Relaxed structures: amorphous Al0.5Sn0.5O1.27N0.32 on GaN

The learned potential PET-MAD made the insulator by melting and quenching. DFT then relaxed each cell, the stacks only partly.

A periodic stack with two interfaces, and hydrogen caps where the channel is cut (Al24Ga120H18N136O69Sn24), relaxed in r2SCAN:
391
Lattice="9.5674 5.5237 0 -9.5674 5.5237 0 0 0 48.0099" pbc="T T T"
Ga -4.756 2.783 0.029
Ga -9.493 5.539 0.012
Ga -1.571 8.293 0.005
Ga 1.62 8.335 0.027
Ga 1.634 2.801 0.094
Ga -3.113 5.514 0.13
Ga 3.213 5.492 0.079
N 7.974 4.659 0.491
N -3.169 1.85 0.616
N 0.034 1.846 0.644
N 3.245 1.88 0.626
N -7.9 4.647 0.647
N 4.85 4.596 0.62
N 3.205 7.367 0.595
N -4.736 4.606 0.699
N -1.525 4.577 0.655
N 1.615 4.618 0.715
N -3.115 7.36 0.709
N 0.032 7.43 0.681
Ga 7.964 4.614 2.538
Ga -3.183 1.837 2.57
Ga 0 1.845 2.592
Ga 3.201 1.848 2.583
Ga -7.962 4.611 2.595
Ga -4.781 4.604 2.618
Ga -1.58 4.594 2.594
Ga 1.593 4.607 2.625
Ga 4.801 4.598 2.568
Ga -3.182 7.368 2.622
Ga 0.002 7.372 2.602
Ga 3.188 7.366 2.584
N 0 0 3.237
N -4.784 2.762 3.237
N -1.595 2.762 3.237
N 1.595 2.762 3.237
N 4.784 2.762 3.237
N -6.378 5.524 3.237
N -3.189 5.524 3.237
N 0 5.524 3.237
N 3.189 5.524 3.237
N 6.378 5.524 3.237
N -1.595 8.286 3.237
N 1.595 8.286 3.237
Ga 0 0 5.194
Ga -4.784 2.762 5.194
Ga -1.595 2.762 5.194
Ga 1.595 2.762 5.194
Ga 4.784 2.762 5.194
Ga -6.378 5.524 5.194
Ga -3.189 5.524 5.194
Ga 0 5.524 5.194
Ga 3.189 5.524 5.194
Ga 6.378 5.524 5.194
Ga -1.595 8.286 5.194
Ga 1.595 8.286 5.194
N -3.189 1.841 5.835
N 0 1.841 5.835
N 3.189 1.841 5.835
N -7.973 4.603 5.835
N -4.784 4.603 5.835
N -1.595 4.603 5.835
N 1.595 4.603 5.835
N 4.784 4.603 5.835
N 7.973 4.603 5.835
N -3.189 7.365 5.835
N 0 7.365 5.835
N 3.189 7.365 5.835
Ga -3.189 1.841 7.792
Ga 0 1.841 7.792
Ga 3.189 1.841 7.792
Ga -7.973 4.603 7.792
Ga -4.784 4.603 7.792
Ga -1.595 4.603 7.792
Ga 1.595 4.603 7.792
Ga 4.784 4.603 7.792
Ga 7.973 4.603 7.792
Ga -3.189 7.365 7.792
Ga 0 7.365 7.792
Ga 3.189 7.365 7.792
N 0 0 8.432
N -4.784 2.762 8.432
N -1.595 2.762 8.432
N 1.595 2.762 8.432
N 4.784 2.762 8.432
N -6.378 5.524 8.432
N -3.189 5.524 8.432
N 0 5.524 8.432
N 3.189 5.524 8.432
N 6.378 5.524 8.432
N -1.595 8.286 8.432
N 1.595 8.286 8.432
Ga 0 0 10.389
Ga -4.784 2.762 10.389
Ga -1.595 2.762 10.389
Ga 1.595 2.762 10.389
Ga 4.784 2.762 10.389
Ga -6.378 5.524 10.389
Ga -3.189 5.524 10.389
Ga 0 5.524 10.389
Ga 3.189 5.524 10.389
Ga 6.378 5.524 10.389
Ga -1.595 8.286 10.389
Ga 1.595 8.286 10.389
N -3.189 1.841 11.029
N 0 1.841 11.029
N 3.189 1.841 11.029
N -7.973 4.603 11.029
N -4.784 4.603 11.029
N -1.595 4.603 11.029
N 1.595 4.603 11.029
N 4.784 4.603 11.029
N 7.973 4.603 11.029
N -3.189 7.365 11.029
N 0 7.365 11.029
N 3.189 7.365 11.029
H -3.189 1.841 12.049
H 0 1.841 12.049
H 3.189 1.841 12.049
H -7.973 4.603 12.049
H -1.595 4.603 12.049
H 4.784 4.603 12.049
H -3.189 7.365 12.049
H 0 7.365 12.049
H 3.189 7.365 12.049
H -3.189 1.841 16.009
H 0 1.841 16.009
H 3.189 1.841 16.009
H -7.973 4.603 16.009
H -1.595 4.603 16.009
H 4.784 4.603 16.009
H -3.189 7.365 16.009
H 0 7.365 16.009
H 3.189 7.365 16.009
N -3.189 1.841 17.029
N 0 1.841 17.029
N 3.189 1.841 17.029
N -7.973 4.603 17.029
N -4.784 4.603 17.029
N -1.595 4.603 17.029
N 1.595 4.603 17.029
N 4.784 4.603 17.029
N 7.973 4.603 17.029
N -3.189 7.365 17.029
N 0 7.365 17.029
N 3.189 7.365 17.029
Ga 0 0 17.669
Ga -4.784 2.762 17.669
Ga -1.595 2.762 17.669
Ga 1.595 2.762 17.669
Ga 4.784 2.762 17.669
Ga -6.378 5.524 17.669
Ga -3.189 5.524 17.669
Ga 0 5.524 17.669
Ga 3.189 5.524 17.669
Ga 6.378 5.524 17.669
Ga -1.595 8.286 17.669
Ga 1.595 8.286 17.669
N 0 0 19.626
N -4.784 2.762 19.626
N -1.595 2.762 19.626
N 1.595 2.762 19.626
N 4.784 2.762 19.626
N -6.378 5.524 19.626
N -3.189 5.524 19.626
N 0 5.524 19.626
N 3.189 5.524 19.626
N 6.378 5.524 19.626
N -1.595 8.286 19.626
N 1.595 8.286 19.626
Ga -3.189 1.841 20.266
Ga 0 1.841 20.266
Ga 3.189 1.841 20.266
Ga -7.973 4.603 20.266
Ga -4.784 4.603 20.266
Ga -1.595 4.603 20.266
Ga 1.595 4.603 20.266
Ga 4.784 4.603 20.266
Ga 7.973 4.603 20.266
Ga -3.189 7.365 20.266
Ga 0 7.365 20.266
Ga 3.189 7.365 20.266
N -3.189 1.841 22.223
N 0 1.841 22.223
N 3.189 1.841 22.223
N -7.973 4.603 22.223
N -4.784 4.603 22.223
N -1.595 4.603 22.223
N 1.595 4.603 22.223
N 4.784 4.603 22.223
N 7.973 4.603 22.223
N -3.189 7.365 22.223
N 0 7.365 22.223
N 3.189 7.365 22.223
Ga 0 0 22.863
Ga -4.784 2.762 22.863
Ga -1.595 2.762 22.863
Ga 1.595 2.762 22.863
Ga 4.784 2.762 22.863
Ga -6.378 5.524 22.863
Ga -3.189 5.524 22.863
Ga 0 5.524 22.863
Ga 3.189 5.524 22.863
Ga 6.378 5.524 22.863
Ga -1.595 8.286 22.863
Ga 1.595 8.286 22.863
N 0 0 24.82
N -4.784 2.762 24.82
N -1.595 2.762 24.82
N 1.595 2.762 24.82
N 4.784 2.762 24.82
N -6.378 5.524 24.82
N -3.189 5.524 24.82
N 0 5.524 24.82
N 3.189 5.524 24.82
N 6.378 5.524 24.82
N -1.595 8.286 24.82
N 1.595 8.286 24.82
Ga -4.796 4.612 25.447
Ga -3.194 7.359 25.45
Ga -0.009 7.363 25.42
Ga 3.189 7.352 25.432
Ga -3.19 1.845 25.467
Ga 0.002 1.835 25.499
Ga 3.178 1.837 25.487
Ga -7.98 4.617 25.465
Ga -1.603 4.596 25.451
Ga 1.608 4.593 25.502
Ga 4.772 4.608 25.486
Ga 7.965 4.607 25.47
N 3.157 7.34 27.343
N 3.141 1.814 27.45
N -3.23 1.869 27.421
N -4.857 4.632 27.384
N -1.635 4.576 27.398
N 4.726 4.597 27.44
N 7.905 4.585 27.418
N -3.224 7.327 27.39
N -0.044 7.347 27.351
N 1.535 10.145 27.424
N -0.032 1.796 27.469
N 1.586 4.563 27.478
Ga -0.03 5.507 27.937
Ga 1.573 8.274 27.895
Ga 4.754 2.745 27.999
Ga -3.253 5.484 28.042
Ga -1.632 8.252 27.985
Ga 4.706 8.317 27.961
Ga -1.617 2.736 28.055
Ga -6.441 5.499 28.101
Ga 6.311 5.541 28.089
Ga -0.089 10.992 28.135
Ga 1.56 2.714 28.197
Ga 3.163 5.545 28.191
O 1.38 8.262 29.706
O -0.167 5.561 29.814
O -4.781 7.959 29.837
O 4.436 8.479 29.767
O -1.327 2.944 29.937
N 6.289 5.713 29.948
O -1.822 8.23 29.85
N -3.191 5.279 29.953
N 1.584 2.465 30.102
O -6.543 5.356 30.057
N 3.152 5.805 30.081
N -0.254 10.833 30.105
Al -1.551 4.608 30.517
Sn 1.378 6.445 30.815
Sn 7.487 4.462 30.93
Sn 4.843 6.77 30.895
Sn -3.206 7.075 30.942
Sn -6.315 7.387 31.037
Sn -0.029 1.719 31.089
Sn 1.377 9.773 31.073
Sn -4.845 4.349 31.323
O -3.93 2.756 32.027
O -1.561 5.191 32.145
N -4.82 6.329 32.144
O 0.83 7.914 32.09
O -3.069 8.631 32.135
O 1.352 5.035 32.306
O 2.919 9.335 32.346
O -8.723 5.734 32.45
O 3.383 3.039 32.677
O 7.492 5.37 32.747
O 4.569 5.876 32.716
N -0.539 2.45 32.964
Sn -0.256 4.413 33.421
Sn 2.996 4.808 33.59
Al 5.948 5.377 33.742
Sn -4.687 7.681 33.898
Sn 1.71 8.418 33.932
Sn -0.622 0.644 33.966
O -0.245 8.765 34.242
O 4.834 4.177 34.509
O 2.25 6.491 34.49
O -0.509 5.975 34.737
O -2.98 7.338 34.718
O 1.409 4.101 34.843
O 6.938 6.31 34.887
Al -1.309 7.6 34.982
O -6.089 7.014 35.105
O 2.674 9.007 35.526
N -9.185 5.504 35.577
Al 0.956 5.612 35.716
Sn -7.539 6.536 36.242
O 4.432 6.804 36.552
Sn 6.344 6.964 36.686
Al 2.933 7.701 36.705
O -1.022 8.115 36.746
O -2.692 3.307 36.759
O 1.381 6.825 36.895
O -0.219 4.984 37.178
Sn -0.595 10.108 37.212
N 0.659 1.845 37.632
O 7.29 5.534 37.632
O -6.512 5.702 37.775
Al -0.333 6.804 37.829
Al -2.253 4.472 37.963
O 3.041 8.445 38.335
Sn 0.67 3.645 38.509
O -1.955 6.168 38.54
Al -5.696 4.425 38.674
O -3.978 4.715 38.851
N 0.53 10.023 38.871
O -1.331 3.603 39.237
Sn -8.031 6.215 39.232
O 2.59 2.454 39.307
O 0.38 7.4 39.306
O 1.633 4.96 39.513
Al 1.66 8.666 39.546
O -3.814 8.193 39.739
Sn -3.389 6.317 40.025
O -6.677 4.583 40.215
Al 0.963 6.227 40.488
Sn 3.948 3.099 40.567
O -3.533 2.234 40.794
Al -2.167 3.346 40.766
O 2.1 7.539 41.056
O 1.224 0.79 41.306
O -5.166 6.654 41.299
O -2.849 4.955 41.459
N 4.192 4.844 41.573
O -0.907 2.575 41.72
O -0.048 5.723 41.721
O 2.226 3.157 41.951
Sn 5.32 6.445 42.03
Sn -6.627 5.568 42.116
Al 0.784 2.214 42.259
Al 2.983 4.388 42.963
Sn 2.355 7.662 43.051
Al -2.903 5.171 43.337
N 2.33 9.62 43.328
Al -1.534 2.54 43.433
Al -0.25 5.699 43.43
O 6.72 6.891 43.569
O -1.358 4.246 43.679
N 4.047 6.741 43.656
O 0.058 1.897 43.877
O 1.514 4.891 43.851
O -1.859 6.583 43.919
O -6.985 6.66 43.863
O 0.583 7.338 43.875
O -3.875 3.747 44.041
O 3.943 3.537 44.157
O -4.253 6.226 44.169
Al -5.568 7.278 44.84
Al 5.456 7.429 44.835
Sn -7.603 4.905 45.138
Al -2.854 7.081 45.362
Al 4.712 4.372 45.543
Al -4.458 4.666 45.474
Al 0.088 1.934 45.612
Al 1.602 4.678 45.601
Al 0.142 7.468 45.584
O 5.763 5.779 45.964
O 0.439 0.278 46.139
O -1.487 2.4 46.149
N -5.989 5.6 46.114
N -4.333 8.185 46.087
O -4.674 2.969 46.203
O 1.394 2.974 46.203
N 0.358 5.796 46.205
O -1.472 8.01 46.155
O 1.369 8.66 46.166
O 3.209 5.013 46.281
O -3.109 5.525 46.305
Ga 6.341 5.603 47.832
Ga -1.579 2.763 47.951
Ga -6.274 5.565 47.997
Ga 0.032 5.565 47.999
Ga -4.671 8.242 47.958

A periodic stack with two interfaces, and hydrogen caps where the channel is cut (Al24Ga120H18N136O69Sn24), relaxed in r2SCAN:
391
Lattice="9.5674 5.5237 0 -9.5674 5.5237 0 0 0 46.4762" pbc="T T T"
Ga 1.61 2.76 -0.001
Ga 4.852 2.8 0.041
Ga 3.117 5.55 0.035
Ga 6.311 5.597 0.01
Ga -4.795 2.814 0.093
Ga -9.529 5.512 0.059
Ga -3.194 5.51 0.1
Ga -0.068 5.544 0.278
N -3.186 1.884 0.631
N 3.233 1.871 0.602
N -7.917 4.611 0.639
N 4.739 4.64 0.648
N 7.932 4.651 0.584
N -3.139 7.38 0.618
N 0.035 1.835 0.653
N -1.634 4.548 0.733
N -4.815 4.631 0.692
N 1.571 4.594 0.656
N -0.009 7.427 0.71
N 3.176 7.385 0.658
Ga -3.183 1.848 2.593
Ga 0.002 1.843 2.597
Ga -7.957 4.603 2.587
Ga -4.795 4.609 2.617
Ga -1.61 4.585 2.645
Ga 1.601 4.595 2.62
Ga 4.778 4.609 2.603
Ga 7.965 4.605 2.564
Ga -6.371 7.362 2.576
Ga -3.173 7.37 2.584
Ga -0.005 7.393 2.627
Ga 3.182 7.371 2.605
N 0 0 3.237
N -4.784 2.762 3.237
N -1.595 2.762 3.237
N 1.595 2.762 3.237
N 4.784 2.762 3.237
N -6.378 5.524 3.237
N -3.189 5.524 3.237
N 0 5.524 3.237
N 3.189 5.524 3.237
N 6.378 5.524 3.237
N -1.595 8.286 3.237
N 1.595 8.286 3.237
Ga 0 0 5.194
Ga -4.784 2.762 5.194
Ga -1.595 2.762 5.194
Ga 1.595 2.762 5.194
Ga 4.784 2.762 5.194
Ga -6.378 5.524 5.194
Ga -3.189 5.524 5.194
Ga 0 5.524 5.194
Ga 3.189 5.524 5.194
Ga 6.378 5.524 5.194
Ga -1.595 8.286 5.194
Ga 1.595 8.286 5.194
N -3.189 1.841 5.835
N 0 1.841 5.835
N 3.189 1.841 5.835
N -7.973 4.603 5.835
N -4.784 4.603 5.835
N -1.595 4.603 5.835
N 1.595 4.603 5.835
N 4.784 4.603 5.835
N 7.973 4.603 5.835
N -3.189 7.365 5.835
N 0 7.365 5.835
N 3.189 7.365 5.835
Ga -3.189 1.841 7.792
Ga 0 1.841 7.792
Ga 3.189 1.841 7.792
Ga -7.973 4.603 7.792
Ga -4.784 4.603 7.792
Ga -1.595 4.603 7.792
Ga 1.595 4.603 7.792
Ga 4.784 4.603 7.792
Ga 7.973 4.603 7.792
Ga -3.189 7.365 7.792
Ga 0 7.365 7.792
Ga 3.189 7.365 7.792
N 0 0 8.432
N -4.784 2.762 8.432
N -1.595 2.762 8.432
N 1.595 2.762 8.432
N 4.784 2.762 8.432
N -6.378 5.524 8.432
N -3.189 5.524 8.432
N 0 5.524 8.432
N 3.189 5.524 8.432
N 6.378 5.524 8.432
N -1.595 8.286 8.432
N 1.595 8.286 8.432
Ga 0 0 10.389
Ga -4.784 2.762 10.389
Ga -1.595 2.762 10.389
Ga 1.595 2.762 10.389
Ga 4.784 2.762 10.389
Ga -6.378 5.524 10.389
Ga -3.189 5.524 10.389
Ga 0 5.524 10.389
Ga 3.189 5.524 10.389
Ga 6.378 5.524 10.389
Ga -1.595 8.286 10.389
Ga 1.595 8.286 10.389
N -3.189 1.841 11.029
N 0 1.841 11.029
N 3.189 1.841 11.029
N -7.973 4.603 11.029
N -4.784 4.603 11.029
N -1.595 4.603 11.029
N 1.595 4.603 11.029
N 4.784 4.603 11.029
N 7.973 4.603 11.029
N -3.189 7.365 11.029
N 0 7.365 11.029
N 3.189 7.365 11.029
H -3.189 1.841 12.049
H 0 1.841 12.049
H 3.189 1.841 12.049
H -7.973 4.603 12.049
H -1.595 4.603 12.049
H 4.784 4.603 12.049
H -3.189 7.365 12.049
H 0 7.365 12.049
H 3.189 7.365 12.049
H -3.189 1.841 16.009
H 0 1.841 16.009
H 3.189 1.841 16.009
H -7.973 4.603 16.009
H -1.595 4.603 16.009
H 4.784 4.603 16.009
H -3.189 7.365 16.009
H 0 7.365 16.009
H 3.189 7.365 16.009
N -3.189 1.841 17.029
N 0 1.841 17.029
N 3.189 1.841 17.029
N -7.973 4.603 17.029
N -4.784 4.603 17.029
N -1.595 4.603 17.029
N 1.595 4.603 17.029
N 4.784 4.603 17.029
N 7.973 4.603 17.029
N -3.189 7.365 17.029
N 0 7.365 17.029
N 3.189 7.365 17.029
Ga 0 0 17.669
Ga -4.784 2.762 17.669
Ga -1.595 2.762 17.669
Ga 1.595 2.762 17.669
Ga 4.784 2.762 17.669
Ga -6.378 5.524 17.669
Ga -3.189 5.524 17.669
Ga 0 5.524 17.669
Ga 3.189 5.524 17.669
Ga 6.378 5.524 17.669
Ga -1.595 8.286 17.669
Ga 1.595 8.286 17.669
N 0 0 19.626
N -4.784 2.762 19.626
N -1.595 2.762 19.626
N 1.595 2.762 19.626
N 4.784 2.762 19.626
N -6.378 5.524 19.626
N -3.189 5.524 19.626
N 0 5.524 19.626
N 3.189 5.524 19.626
N 6.378 5.524 19.626
N -1.595 8.286 19.626
N 1.595 8.286 19.626
Ga -3.189 1.841 20.266
Ga 0 1.841 20.266
Ga 3.189 1.841 20.266
Ga -7.973 4.603 20.266
Ga -4.784 4.603 20.266
Ga -1.595 4.603 20.266
Ga 1.595 4.603 20.266
Ga 4.784 4.603 20.266
Ga 7.973 4.603 20.266
Ga -3.189 7.365 20.266
Ga 0 7.365 20.266
Ga 3.189 7.365 20.266
N -3.189 1.841 22.223
N 0 1.841 22.223
N 3.189 1.841 22.223
N -7.973 4.603 22.223
N -4.784 4.603 22.223
N -1.595 4.603 22.223
N 1.595 4.603 22.223
N 4.784 4.603 22.223
N 7.973 4.603 22.223
N -3.189 7.365 22.223
N 0 7.365 22.223
N 3.189 7.365 22.223
Ga 0 0 22.863
Ga -4.784 2.762 22.863
Ga -1.595 2.762 22.863
Ga 1.595 2.762 22.863
Ga 4.784 2.762 22.863
Ga -6.378 5.524 22.863
Ga -3.189 5.524 22.863
Ga 0 5.524 22.863
Ga 3.189 5.524 22.863
Ga 6.378 5.524 22.863
Ga -1.595 8.286 22.863
Ga 1.595 8.286 22.863
N 0 0 24.82
N -4.784 2.762 24.82
N -1.595 2.762 24.82
N 1.595 2.762 24.82
N 4.784 2.762 24.82
N -6.378 5.524 24.82
N -3.189 5.524 24.82
N 0 5.524 24.82
N 3.189 5.524 24.82
N 6.378 5.524 24.82
N -1.595 8.286 24.82
N 1.595 8.286 24.82
Ga -0.002 1.837 25.439
Ga -4.777 4.596 25.443
Ga 4.777 4.601 25.446
Ga -6.377 7.361 25.442
Ga -1.59 10.123 25.446
Ga -3.188 1.846 25.453
Ga -1.592 4.6 25.472
Ga 1.591 4.606 25.464
Ga -3.186 7.369 25.461
Ga 0.004 7.367 25.488
Ga 3.186 7.373 25.477
Ga 1.592 10.115 25.466
N 0.006 1.823 27.368
N -4.74 4.569 27.355
N -1.59 4.582 27.44
N 1.585 4.602 27.429
N 4.763 4.585 27.41
N 6.402 7.347 27.389
N -6.372 7.356 27.371
N -3.188 7.378 27.43
N 3.187 7.36 27.418
N -1.592 10.11 27.378
N 1.584 10.084 27.398
N -0.012 7.347 27.454
Ga -1.576 2.715 28.028
Ga 1.585 2.74 27.982
Ga -6.349 5.465 28.005
Ga -3.208 5.516 28.008
Ga 3.186 5.531 28.012
Ga 6.376 5.516 27.956
Ga -4.802 8.265 27.994
Ga 0.016 11.032 27.999
Ga -0.01 5.511 28.077
Ga -1.583 8.296 28.068
Ga 4.804 8.272 28.064
Ga 1.587 8.27 28.156
O 1.657 2.501 29.813
O -4.6 2.674 29.825
O 6.324 5.294 29.79
N -6.241 5.471 29.814
O 9.269 5.57 29.824
O -2.891 5.755 29.846
O -1.316 2.777 29.89
O 3.18 5.443 29.924
O -1.715 8.537 29.948
O 0.037 5.478 29.992
O -4.925 8.195 29.987
N 1.616 8.259 30.052
Al -6.502 7.114 30.455
Al 7.837 4.755 30.654
Al -6.968 4.139 30.783
Sn -1.643 4.496 30.92
Sn 1.626 6.434 30.929
Sn 4.75 4.713 31.006
Sn 0.145 1.706 31.142
Sn -3.099 7.452 31.063
Al 5.074 8.106 31.505
O 6.497 3.892 31.93
O 8.266 5.933 32.006
N 2.073 1.216 32.081
O -3.28 3.802 32.079
O 5.138 6.396 32.104
O 3.483 8.661 32.092
O -0.339 3.53 32.185
N -7.62 5.288 32.164
O -1.869 6.201 32.221
O 3.484 3.706 32.26
O -4.564 6.723 32.45
O 1.736 5.641 32.783
Al 3.596 2.097 33.249
Sn -3.29 5.387 33.524
Sn 6.805 5.746 33.481
Sn -6.664 4.349 33.624
Sn 0.021 4.618 33.892
Al 3.018 4.597 33.856
O 1.668 3.36 34.417
O 4.298 3.354 34.477
O -4.834 4.279 34.517
O -6.477 6.389 34.605
N -1.896 4.442 34.751
O 2.01 8.668 34.956
O 3.37 5.87 35.081
N 0.521 6.106 35.197
N -3.566 6.692 35.25
O -2.2 9.721 35.331
Sn -3.215 2.806 35.53
Al 2.036 6.986 35.542
O -8.99 5.652 35.716
Sn 1.671 1.901 35.871
Sn -3.773 8.65 35.866
Sn -5.184 5.714 36.184
Al 1.434 9.682 36.337
N -0.005 5.935 36.471
Sn -2 6.011 36.523
Al -0.987 10.302 36.485
O 0.133 2.592 36.946
O -3.646 4.477 36.895
Al 3.801 5.667 36.88
O -6.117 7.434 37.015
O 0.043 9.041 37.05
N -6.61 4.656 37.126
O 5.104 6.846 37.146
O 4.885 4.24 37.231
O 2.509 6.985 37.275
O 2.433 4.343 37.404
O 7.897 5.957 37.55
O -2.809 7.657 37.569
Sn 0.462 4.542 37.979
Al 3.653 3.291 38.26
Al 6.332 6.495 38.288
Al -0.768 1.853 38.401
O -2.401 2.56 38.422
O -1.568 5.087 38.353
Al -3.017 4.148 38.541
Sn -6.289 4.425 39.044
Al 2.363 6.771 39.034
Al -2.718 8.049 39.326
O 0.181 3.114 39.407
O 0.771 6.099 39.364
N -4.395 4.657 39.549
O 3.513 5.528 39.482
O 2.664 2.591 39.626
O 5.105 2.98 39.567
O -0.287 0.809 39.807
O -1.394 9.069 39.812
N 6.274 6.071 40.043
O 2.71 8.251 39.965
Al 1.189 1.753 40.212
O -7.343 5.62 40.179
N -2.356 6.718 40.58
Al 3.924 2.635 40.819
Sn 7.895 5.171 40.831
Sn -0.425 6.373 40.944
Sn 4.704 5.445 41.093
Sn -3.871 5.587 41.215
Al 2.647 8.337 41.809
Al -7.038 5.483 41.938
N -5.46 6.713 41.941
O 1.304 7.158 41.889
O 3.618 3.884 42.034
O 1.443 1.562 42.083
O 6.229 4.4 42.147
O -5.779 4.145 42.283
O 3.975 6.94 42.324
O 1.408 9.683 42.364
N -0.126 5.046 42.463
O -3.302 4.243 42.562
O 8.689 5.499 42.646
O -0.999 8.145 43.319
Sn 0.049 1.582 43.586
Sn 3.507 2.281 43.6
Al 0.126 9.569 43.613
Sn -1.634 4.527 43.716
Sn 0.974 6.404 43.725
Al 6.366 4.112 43.843
Al -4.748 4.407 43.808
Al 4.394 6.695 44.015
N -1.356 2.693 44.526
N -1.576 8.924 44.51
O 1.739 2.614 44.586
O 5.082 3.017 44.624
O -5.924 5.699 44.554
O 5.783 5.673 44.614
O 2.887 5.885 44.635
O 1.262 8.246 44.636
O -9.086 5.497 44.733
O 4.621 8.335 44.681
O -3.288 5.148 44.782
O -0.432 5.728 44.986
Ga -1.548 8.301 46.34
Ga -1.549 2.743 46.427
Ga -6.349 5.556 46.391
Ga 1.581 8.302 46.47
